Computed properties of Cu2Fe2Co2Sn3Ge (Pmm2)

This crystal was derived from CuFeCoGe2 (Pmma; itself a constructed crystal) by replacing 75% of the Ge by Sn in an ordered pattern.

PBEsol: plane-wave DFT, gave the structure
PET-OMat-S: machine-learned potential, relaxed for itself
r2SCAN: meta-GGA DFT, relaxed for itself

Computing times, on virtual CPUs of a shared AMD EPYC server
Method | k-points | One run
PBEsol | 6×8×5 | 3.5 min on 1 CPU
r2SCAN | 6×8×5 | 2 min on 2 CPUs
PET-OMat-S | n/a | under 1 s on 1 CPU
One run is the wall time to compute the 10-atom cell from scratch, at fixed geometry with those k-points, plus any analysis of its bands, orbitals and charges, which differs between methods.

The density of states is a broadened average over interpolated bands, and can be 20% or more from the value at the Fermi level itself. Bulk Cu2Fe2Co2Sn3Ge was computed with parallel spins. At its relaxed geometry under PBEsol, the lower of two antiparallel starts ends within 15 meV per magnetic atom, so the true order is left open.

The crystal is orthorhombic (Pmm2). Its primitive cell in fractional coordinates:
a, b, c = 5.171, 3.899, 7.149 Å; α, β, γ = 90°, 90°, 90°
Fe 0.75 0 0.3471
Fe 0.25 0 0.6673
Co 0.4871 0 0.9921
Co 0.0129 0 0.9921
Cu 0.4985 0.5 0.5038
Cu 0.0015 0.5 0.5038
Sn 0.75 0 0.701
Sn 0.25 0 0.3023
Sn 0.75 0.5 0.1172
Ge 0.25 0.5 0.8734

At 0 K, PBEsol finds no imaginary vibration at the zone centre, though r2SCAN finds it unstable, with imaginary vibration at the zone centre (down to 83i cm⁻¹). Its PBEsol energy of mixing from CuFeCoGe2 and CuFeCoSn2 in the Pmma structure is +19 meV/atom.

Property | PBEsol | PET-OMat-S | r2SCAN
Formation energy (eV/atom) | −0.074 | −0.014 | n/a
Spin moment per atom (μB) | 0.25 | n/a | 0.44
Volume per atom (Å³) | 14.41 | 15.08 | n/a
Bulk modulus (GPa) | 139 | 104 | n/a
Density of states within 0.4 eV of E_F (states/eV per atom) | 0.81 | n/a | 0.60
Shear modulus (GPa) | 72 | 62 | n/a

It has no band gap in PBEsol, and the states at the Fermi level are mainly Fe d and Co d.